Relaxed structures: amorphous C59H41 at 1.543 g/cm³

A learned potential made each cell by melting and quenching, and DFT then relaxed it at 0 K.

A cell of the glass, at a fixed density (C83H58), relaxed in r2SCAN+rVV10:
141
Lattice="10.4335 0 0 0 10.4335 0 0 0 10.4335" pbc="T T T"
C 3.234 3.405 0.076
C 1.999 2.557 0.211
H 10.069 8.437 0.244
H 2.998 4.449 0.323
H 7.028 4.767 0.32
H 6.985 6.742 0.35
H 5.355 3.493 0.371
C 6.272 7.555 0.437
C 4.559 9.731 0.54
H 3.842 0.109 0.586
H 4.687 1.899 0.643
C 0.943 0.35 0.65
C 4.5 2.963 0.787
C 8.609 3.453 0.944
H 0.247 6.19 0.949
C 0.477 8.327 0.911
C 1.836 1.427 1.056
C 7.543 4.336 1.169
C 0.81 7.039 1.335
C 1.178 9.483 1.296
C 6.412 8.467 1.449
C 5.375 9.448 1.617
H 1.25 4.07 1.683
H 5.367 5.653 1.731
H 10.05 2.188 1.93
H 4.474 3.152 1.859
H 8.283 7.613 2.042
C 9.233 2.883 2.068
H 3.372 5.378 2.189
C 1.843 6.856 2.229
H 8.156 9.361 2.334
C 2.324 1.463 2.397
C 7.605 8.41 2.355
C 2.143 9.378 2.378
C 7.071 4.567 2.451
H 6.214 1.534 2.624
C 1.651 4.167 2.689
C 5.856 5.395 2.669
C 2.444 5.524 2.754
C 2.5 8.005 2.812
C 2.502 0.2 3.01
C 5.305 10.028 2.97
C 2.411 2.847 3.105
H 6.09 6.323 3.195
H 10.009 0.667 3.288
C 5.915 0.757 3.319
H 0.761 4.245 3.321
H 5.154 4.844 3.298
C 8.752 3.076 3.364
H 7.336 8.234 3.4
C 7.673 3.944 3.548
H 9.558 5.996 3.633
C 3.388 7.456 3.818
H 2.879 0.149 4.026
C 2.867 6.069 4.153
C 5.166 9.184 4.178
C 9.879 1.089 4.279
C 3.069 2.874 4.276
H 10.073 7.565 4.294
H 3.667 1.998 4.517
C 9.287 2.277 4.488
H 7.255 4.111 4.537
C 9.532 6.64 4.512
C 4.544 7.919 4.459
H 1.891 6.239 4.642
C 6.377 0.705 4.732
H 7.459 0.873 4.753
H 8.494 6.864 4.76
H 10.223 0.485 5.112
C 3.651 5.213 5.084
C 6.001 9.747 5.142
H 0.836 4.241 5.176
H 5.933 1.459 5.403
C 3.024 3.881 5.444
H 9.987 6.128 5.361
C 5.161 7.092 5.501
H 1.493 1.961 5.569
C 4.729 5.715 5.751
C 8.99 2.762 5.876
H 2.06 0.378 5.996
H 9.233 3.82 6.011
C 1.585 4.24 5.965
H 8.71 9.249 6.013
H 7.919 2.675 6.09
C 6.62 8.957 6.093
C 6.234 7.601 6.253
H 2.462 8.678 6.256
C 1.892 1.385 6.391
H 1.596 5.23 6.423
H 2.115 7.003 6.502
H 9.519 2.176 6.631
C 3.726 3.125 6.569
H 10.362 7.957 6.594
H 1.263 3.553 6.741
C 5.465 4.866 6.695
C 7.879 9.459 6.706
H 7.855 0.114 6.811
C 3.164 1.932 6.982
C 2.087 7.968 7.011
C 4.982 3.589 7.067
C 7.004 6.741 7.149
H 1.107 1.293 7.154
C 6.645 5.362 7.315
C 0.656 8.284 7.33
H 2.259 10.213 7.728
C 8.058 7.288 7.895
C 3.828 1.103 7.962
C 5.687 2.736 8.009
C 8.149 8.786 8.038
H 3.1 5.753 8.054
C 7.402 4.52 8.198
C 3.053 7.898 8.165
C 3.192 10.312 8.248
C 5.075 1.557 8.437
C 0.266 8.95 8.425
C 6.966 3.165 8.546
C 3.537 6.633 8.519
H 7.268 0.375 8.566
C 8.891 6.415 8.598
C 8.593 5.079 8.686
H 7.284 9.001 8.682
C 9.354 9.385 8.731
C 3.586 9.056 8.785
H 9.786 6.786 9.079
H 1.039 9.271 9.112
H 5.535 0.977 9.221
H 9.281 4.448 9.228
C 7.85 2.324 9.271
C 4.644 6.488 9.331
C 7.831 0.794 9.388
H 3.435 3.424 9.429
C 9.176 0.059 9.52
H 0.804 3.929 9.528
H 5.089 5.511 9.493
C 4.492 8.854 9.875
C 10.159 2.134 10.044
C 0.859 2.944 9.988
C 5.168 7.609 9.99
C 8.871 2.786 10.107
C 10.283 0.742 10.232
H 7.235 0.585 10.3

A cell of the glass, at a fixed density (C84H58), relaxed in r2SCAN+rVV10:
142
Lattice="10.4729 0 0 0 10.4729 0 0 0 10.4729" pbc="T T T"
H 5.761 4.951 0.012
C 7.323 6.357 0.129
H 1.171 0.12 0.245
H 10.358 9.459 0.238
C 9.726 1.031 0.394
H 7.884 2.071 0.435
C 1.896 7.804 0.426
C 4.87 10.224 0.702
C 1.299 4.924 0.848
H 8.987 5.362 0.832
H 3.198 5.738 0.759
C 8.535 8.229 0.911
C 3.715 9.285 0.93
H 8.724 9.284 1.013
H 4.497 0.634 1.229
H 0.638 4.156 1.257
C 2.567 5.026 1.287
C 8.158 5.941 1.282
H 6.276 8.733 1.53
C 6.015 9.786 1.543
H 4.677 2.238 1.557
C 9.833 1.31 1.714
C 8.776 7.245 1.805
C 1.55 7.788 1.766
H 2.118 1.253 1.85
H 9.17 2.069 2.124
C 5.555 2.494 2.139
H 5.608 6.686 2.066
H 0.711 7.182 2.059
C 3.333 9.25 2.274
C 6.652 0.158 2.368
C 3.259 4.341 2.351
C 6.482 1.581 2.549
C 5.664 3.904 2.46
C 4.649 4.797 2.502
C 7.861 5.211 2.548
H 3.929 6.789 2.534
C 0.262 0.61 2.648
C 2.24 8.525 2.709
C 1.613 1.244 2.828
C 4.87 6.278 2.764
H 9.212 9.739 2.872
C 6.927 4.34 3.042
H 3.904 9.841 2.984
H 7.437 10.216 2.995
C 9.32 6.972 3.136
H 7.269 1.988 3.175
C 2.852 3.385 3.224
C 10.225 9.965 3.185
C 1.58 2.674 3.336
C 8.906 5.605 3.408
H 2.263 0.661 3.486
H 6.735 8.048 3.727
H 3.613 3.033 3.924
C 0.511 3.132 3.987
H 10.134 2.46 4.061
H 0.911 5.245 4.114
C 1.757 8.615 4.119
C 5.263 6.628 4.174
C 9.901 7.703 4.202
C 0.242 9.005 4.229
C 7.086 3.881 4.35
C 9.317 4.73 4.422
C 6.174 7.555 4.522
C 0.312 4.485 4.623
H 1.906 7.667 4.652
H 2.354 9.355 4.659
H 6.276 3.316 4.797
H 4.881 1.348 4.95
H 4.584 10.079 4.904
C 8.302 3.949 5.005
H 4.776 6.05 4.958
H 0.663 0.18 5.48
H 2.476 0.915 5.489
C 9.815 7.106 5.46
C 4.598 0.483 5.557
H 9.168 6.257 5.603
C 0.063 9.752 5.593
H 0.615 4.485 5.676
H 9.491 10.092 5.687
C 6.601 7.802 5.9
H 10.304 2.373 6.027
H 3.97 8.375 5.954
H 1.81 3.031 6.099
H 7.674 7.753 6.08
C 3.247 0.731 6.243
H 5.383 0.321 6.3
C 8.376 3.288 6.309
H 3.503 6.21 6.37
C 10.426 7.562 6.598
C 9.504 2.558 6.728
C 2.605 3.082 6.831
H 6.426 3.97 6.826
C 0.412 8.888 6.774
H 2.935 10.321 6.813
C 4.333 8.078 6.938
C 5.807 7.95 6.976
H 0.689 0.914 7.079
C 3.341 1.949 7.098
C 7.29 3.392 7.137
H 10.009 4.879 7.183
H 2.216 5.086 7.344
C 3.722 6.737 7.303
C 2.889 4.255 7.488
H 4.047 8.851 7.658
H 2.746 6.9 7.78
C 10.452 6.861 7.821
C 9.581 1.921 7.948
C 0.153 0.952 8.013
C 9.879 5.519 8.054
H 8.785 5.627 8.147
C 4.259 1.997 8.158
C 4.106 4.445 8.197
C 4.557 5.848 8.206
C 0.647 9.067 8.16
C 6.276 7.633 8.338
C 7.289 2.868 8.461
H 7.734 9.151 8.529
C 4.815 3.254 8.552
C 0.571 7.671 8.762
C 0.353 10.327 8.82
C 8.51 2.144 8.919
C 5.642 6.398 8.857
C 4.342 0.79 8.98
H 0.664 4.016 8.966
C 7.277 8.273 8.983
H 3.349 0.338 9.066
C 6.137 3.045 9.201
C 10.461 4.827 9.278
H 3.269 8.571 9.419
H 8.937 7.294 9.616
H 6.296 0.678 9.8
H 9.674 4.303 9.834
C 5.259 0.36 9.857
C 6.244 5.806 10.027
C 1.061 7.031 9.97
C 7.986 7.607 10.106
C 8.646 1.734 10.207
H 6.118 2.754 10.249
C 0.779 5.701 10.213
C 0.168 10.429 10.296
C 2.993 8.558 10.467

A cell of the glass, at a fixed density (C83H58), relaxed in r2SCAN+rVV10:
141
Lattice="10.4335 0 0 0 10.4335 0 0 0 10.4335" pbc="T T T"
H 5.686 1.765 0.082
C 3.328 5.56 0.074
C 8.259 6.128 0.055
H 7.332 6.7 0.129
C 3.214 6.961 0.065
C 9.733 3.004 0.249
H 5.403 9.746 0.222
H 8.001 5.111 0.371
C 3.114 2.657 0.518
C 0.184 6.714 0.62
C 6.374 10.01 0.638
C 1.705 2.816 0.796
H 5.611 3.863 0.776
H 2.661 5.083 0.79
C 9.306 6.708 0.917
H 6.867 9.102 0.985
C 5.405 1.797 1.138
C 2.438 7.593 1.141
C 3.915 1.789 1.278
H 5.479 5.672 1.438
C 1.136 7.412 1.432
C 9.4 2.391 1.539
C 5.794 3.2 1.624
H 3 8.314 1.734
C 6.115 0.589 1.788
H 8.985 7.182 1.846
C 8.035 2.161 1.93
C 1.301 2.177 1.972
C 7.199 3.333 2.014
C 7.517 0.932 2.3
C 10.409 1.893 2.305
H 0.732 7.93 2.298
C 3.383 1.039 2.353
H 5.132 3.58 2.408
C 5.856 6.097 2.356
C 7.697 4.435 2.642
C 2.108 1.329 2.708
H 5.346 6.979 2.714
C 5.344 10.229 2.787
H 3.214 3.721 3.038
H 8.729 4.404 2.985
C 6.931 5.604 2.994
C 8.174 10.298 2.99
C 3.991 10.384 3.039
C 10.432 0.829 3.287
C 7.433 9.181 3.317
H 3.312 5.458 3.431
C 1.344 0.486 3.539
C 6.05 9.27 3.459
C 9.484 10.326 3.589
H 7.928 8.303 3.689
C 3.002 4.476 3.797
H 5.299 2.245 3.86
H 1.907 4.491 3.904
H 7.285 6.14 3.874
C 3.252 9.478 3.892
C 1.83 9.709 4.05
C 5.404 8.477 4.428
C 9.924 9.252 4.404
H 9.446 6.805 4.465
C 3.997 8.426 4.537
C 0.806 8.834 4.561
C 5.094 2.063 4.916
H 9.178 8.629 4.857
H 5.159 0.991 5.104
C 3.663 4.104 5.086
C 0.978 7.469 5.072
H 7.923 3.606 5.17
C 10.193 6.661 5.244
C 3.526 7.247 5.211
C 3.789 2.645 5.348
C 2.16 6.836 5.301
C 6.209 7.826 5.362
H 8.355 1.95 5.521
H 5.901 2.574 5.457
H 7.228 8.15 5.454
H 9.592 3.206 5.628
H 2.052 5.826 5.668
C 8.543 2.987 5.837
C 4.452 6.364 5.845
C 4.221 4.942 5.988
H 8.861 5.307 6.046
C 2.865 1.977 6.067
C 9.834 5.759 6.197
C 5.751 6.857 6.193
H 3.017 0.917 6.261
H 1.591 3.683 6.387
H 8.018 9.38 6.557
C 1.864 2.72 6.807
H 4.744 4.461 6.809
H 8.944 7.948 6.935
H 5.684 1.207 7.063
C 8.206 3.126 7.281
C 0.152 5.279 7.321
H 1.798 9.296 7.33
H 7.137 0.292 7.413
H 7.339 5.824 7.387
H 2.78 7.851 7.394
C 8.297 8.711 7.374
H 1.133 5.726 7.477
C 6.572 6.6 7.467
H 7.261 2.684 7.576
C 6.188 0.615 7.82
H 9.958 9.99 7.892
H 4.758 2.674 7.971
C 7.102 7.986 8
C 2.188 8.53 8.002
C 1.535 2.486 8.093
C 10.293 4.234 8.15
H 1.521 0.381 8.188
C 9.034 3.498 8.309
C 5.763 8.637 8.308
C 5.323 9.934 8.273
H 1.347 7.972 8.426
C 9.128 9.488 8.397
C 5.555 6.318 8.544
H 5.834 4.261 8.553
H 6.4 1.284 8.661
C 3.986 10.235 8.698
C 3.447 1.068 8.784
C 1.928 1.202 8.772
C 4.127 2.372 8.797
C 5.207 5.064 8.933
C 4.967 7.58 8.86
H 8.554 10.26 8.916
C 0.987 3.662 8.951
H 1.784 4.411 8.98
H 7.484 7.728 8.993
C 3.083 9.096 9.141
H 9.542 8.817 9.158
H 8.592 6.056 9.451
C 3.813 7.846 9.577
C 8.758 3.106 9.669
C 4.105 4.678 9.743
H 1.458 1.114 9.756
C 3.788 3.255 9.777
H 7.766 2.709 9.874
H 2.439 9.454 9.949
H 0.524 6.254 10.125
H 6.99 0.041 10.301
C 0.674 3.233 10.354

A cell of the glass, at a fixed density (C84H58), relaxed in r2SCAN+rVV10:
142
Lattice="10.4729 0 0 0 10.4729 0 0 0 10.4729" pbc="T T T"
H 3.683 7.859 0.024
C 0.595 9.33 0.028
H 6.195 9.095 0.108
C 1.474 3.019 0.256
C 7.618 7.512 0.383
C 6.231 8.044 0.422
C 2.704 8.142 0.373
H 0.584 5.881 0.523
H 4.336 5.974 0.597
C 5.82 1.203 0.663
C 7.033 1.922 0.775
H 2.353 2.777 0.877
C 9.547 3.179 0.992
C 0.396 3.471 1.176
H 9.261 6.629 1.346
C 8.247 6.995 1.43
H 5.786 7.951 1.417
H 1.778 0.484 1.501
H 5.118 3.878 1.454
C 3.85 5.57 1.474
C 2.228 7.506 1.549
C 0.378 9.253 1.523
H 4.147 0.384 1.753
H 9.78 9.205 1.751
C 5.179 0.7 1.935
C 7.399 2.531 1.978
C 8.52 3.413 2.004
C 4.293 4.37 1.959
C 0.93 0.084 2.051
H 0.694 3.946 2.104
C 2.768 6.277 2.069
C 1.062 8.053 2.158
H 5.738 10.286 2.271
H 7.766 6.925 2.4
C 5.251 1.807 2.95
C 8.538 4.436 2.926
H 9.324 5.182 2.907
C 0.382 0.845 3.006
H 0.788 1.847 3.108
C 6.453 2.52 3.058
C 3.668 3.712 3.062
H 7.768 9.159 3.077
C 2.166 5.659 3.206
C 0.598 7.534 3.338
C 4.045 2.414 3.506
C 2.574 4.375 3.677
H 10.203 7.979 3.813
H 6.288 8.488 3.813
C 1.159 6.369 3.917
C 9.833 0.519 3.98
H 9.113 2.457 3.996
C 7.598 4.461 3.99
C 7.175 9.096 3.989
C 6.723 3.376 4.148
H 4.66 6.58 4.185
H 3.812 8.148 4.254
H 6.895 10.106 4.288
H 9.79 9.983 4.385
C 9.047 1.495 4.487
C 3.288 1.769 4.521
C 1.849 3.727 4.731
H 4.75 0.237 4.785
H 8.274 6.312 4.846
C 4.226 7.33 4.849
H 7.765 8.641 4.789
C 7.6 5.474 4.983
C 2.171 2.403 5.145
C 0.689 5.837 5.137
C 3.814 0.642 5.158
C 0.859 4.459 5.421
H 3.422 6.877 5.431
H 4.997 7.711 5.515
H 5.517 2.312 5.56
C 6.313 3.065 5.552
C 8.41 1.537 5.777
H 4.86 4.629 5.755
H 1.153 8.456 5.84
C 6.843 5.393 6.139
C 0.022 6.656 6.103
C 1.468 1.76 6.229
C 5.795 4.317 6.244
C 3.291 0.145 6.343
C 7.507 2.412 6.283
C 0.293 8.003 6.326
H 6.021 0.108 6.374
H 8.974 0.984 6.529
C 0.11 3.812 6.455
C 1.981 0.512 6.806
C 0.444 2.51 6.836
C 9.514 5.966 6.89
C 5.553 9.819 6.988
C 9.529 4.576 7.076
H 2.254 5.247 7.215
C 7.142 6.204 7.248
C 4.143 9.834 7.186
H 5.568 4.109 7.292
C 10.055 8.7 7.346
H 4.296 6.463 7.428
C 8.426 6.784 7.356
H 8.062 10.152 7.446
C 8.713 8.168 7.602
C 6.358 8.936 7.631
C 7.74 9.134 7.62
H 10.397 2.066 7.676
C 7.761 2.823 7.69
H 5.295 1.641 7.815
H 3.24 3.489 7.849
C 8.538 3.945 7.915
H 1.875 6.789 7.943
C 1.465 10.193 7.902
H 6.379 6.348 8.002
C 2.358 5.83 8.137
H 5.905 8.1 8.135
C 0.09 9.731 8.155
C 3.846 6.088 8.35
C 3.693 9.382 8.397
C 5.866 1.585 8.733
H 4.391 5.197 8.661
H 2.849 2.072 8.824
C 7.126 2.159 8.794
C 2.363 9.522 8.786
C 3.085 3.14 8.871
H 8.359 4.452 8.866
H 3.994 6.842 9.117
H 4.407 8.986 9.101
C 1.63 5.12 9.26
H 9.785 2.611 9.405
H 4.035 3.221 9.412
H 0.406 6.874 9.549
C 2.001 3.874 9.596
C 10.151 9.71 9.573
H 9.993 5.361 9.707
H 4.253 0.66 9.821
C 5.251 1.076 9.89
C 0.479 5.845 9.909
H 8.135 7.558 9.901
H 9.11 9.841 9.852
C 7.783 2.232 10.069
C 1.929 8.994 10.06
C 9.092 2.641 10.234
H 5.608 7.486 10.188
H 1.174 2.054 10.289

A cell of the glass, at a fixed density (C83H58), relaxed in r2SCAN+rVV10:
141
Lattice="10.4335 0 0 0 10.4335 0 0 0 10.4335" pbc="T T T"
H 1.423 6.866 0.088
H 0.296 8.991 0.093
C 8.631 7.997 0.178
H 6.184 8.082 0.298
H 2.703 1.272 0.44
H 3.49 2.976 0.536
C 9.912 4.565 0.486
H 6.301 3.802 0.597
H 2.263 4.822 0.628
H 0.776 2.007 0.72
H 2.71 9.442 0.93
C 9.505 5.843 0.96
H 4.618 6.101 0.983
H 4.746 8.604 1.111
C 8.383 10.084 1.188
C 5.655 8.018 1.254
C 8.783 8.75 1.447
H 9.178 1.56 1.458
C 0.137 3.903 1.528
C 0.908 2.634 1.599
C 5.352 6.615 1.599
H 1.979 2.844 1.725
H 3.221 7.601 2.04
H 6.274 8.499 2.013
C 8.641 0.839 2.077
H 7.357 2.598 2.241
H 4.989 4.042 2.219
C 9.855 5.988 2.322
H 4.52 10.395 2.319
H 2.5 5.249 2.419
H 0.629 2.044 2.477
C 5.934 5.931 2.61
C 7.52 1.628 2.71
C 0.097 4.771 2.658
C 9.292 8.349 2.679
H 9.364 0.538 2.844
C 5.594 4.592 2.939
C 2.915 7.866 3.044
C 9.735 7.116 3.113
H 6.697 6.431 3.197
C 3.874 10.318 3.186
C 2.07 5.535 3.372
H 9.366 9.133 3.418
C 3.104 9.142 3.576
C 6.748 1.367 3.785
C 2.321 6.85 3.839
C 0.929 4.767 3.854
H 6.597 9.66 3.899
C 3.742 0.863 4.129
C 5.721 2.413 4.103
C 6.005 3.907 4.083
H 10.079 7.053 4.139
C 4.407 2.131 4.269
C 6.785 0.055 4.594
H 3.754 2.947 4.587
H 8.896 10.404 4.609
H 9.307 2.308 4.747
C 2.524 9.446 4.834
H 1.761 0.978 4.859
C 0.483 4.629 5.124
C 2.701 0.468 5.153
C 6.36 4.654 5.233
C 2 7.146 5.198
H 5.95 0.057 5.3
C 8.114 10.151 5.328
C 8.926 3.091 5.397
H 4 4.751 5.401
H 8.213 6.576 5.432
C 5.676 5.962 5.464
C 6.272 7.267 5.507
C 7.608 7.481 5.46
H 5.566 8.095 5.547
C 9.598 4.237 5.566
C 2.046 8.463 5.651
C 8.406 8.675 5.673
C 4.372 5.692 5.809
C 1.398 4.928 6.221
C 2.093 6.06 6.192
C 7.758 2.882 6.253
H 9.194 4.912 6.324
C 9.582 8.434 6.291
C 6.909 4.061 6.423
H 9.483 0.954 6.475
H 9.899 7.425 6.533
C 8.469 0.564 6.597
C 2.966 0.805 6.598
H 10.239 9.233 6.602
C 3.456 6.256 6.728
H 1.826 8.706 6.681
H 3.995 1.005 6.877
C 7.566 1.705 6.903
H 0.97 0.646 7.023
H 0.905 3.076 7.142
H 2.632 3.398 7.08
C 1.653 3.865 7.23
H 6.445 9.79 7.411
C 1.953 0.83 7.466
H 5.725 7.853 7.537
H 8.509 10.338 7.463
C 6.563 4.515 7.668
H 5.93 5.392 7.761
C 3.692 7.096 7.817
C 6.499 1.454 7.852
C 6.018 0.155 8.004
C 4.778 7.912 8.043
H 1.634 4.269 8.242
H 1.655 7.704 8.276
H 8.216 6.022 8.462
H 9.954 6.265 8.535
H 7.924 8.653 8.633
C 5.998 2.454 8.711
H 4.223 4.843 8.674
H 10.013 3.901 8.812
C 2.597 7.473 8.8
C 1.817 1.147 8.94
C 6.786 3.712 8.873
C 4.37 8.991 8.875
C 4.978 10.299 8.874
H 1.683 2.231 9.045
H 10.037 0.618 9.114
C 9.092 5.896 9.108
C 0.614 0.371 9.419
C 4.811 2.22 9.44
C 3.134 8.741 9.396
C 4.292 0.913 9.496
C 9.354 4.408 9.521
C 3.758 4.5 9.589
C 8.072 3.609 9.702
C 8.131 8.904 9.665
H 7.622 0.622 9.81
C 2.233 6.503 9.889
C 2.896 0.684 9.976
H 8.253 2.609 10.091
C 4.027 3.269 10.071
C 0.967 9.742 10.136
C 6.857 4.292 10.246
C 2.745 5.304 10.216
H 6.883 5.372 10.332
C 2.461 9.68 10.32
C 7.972 10.153 10.288
C 9.006 6.671 10.411
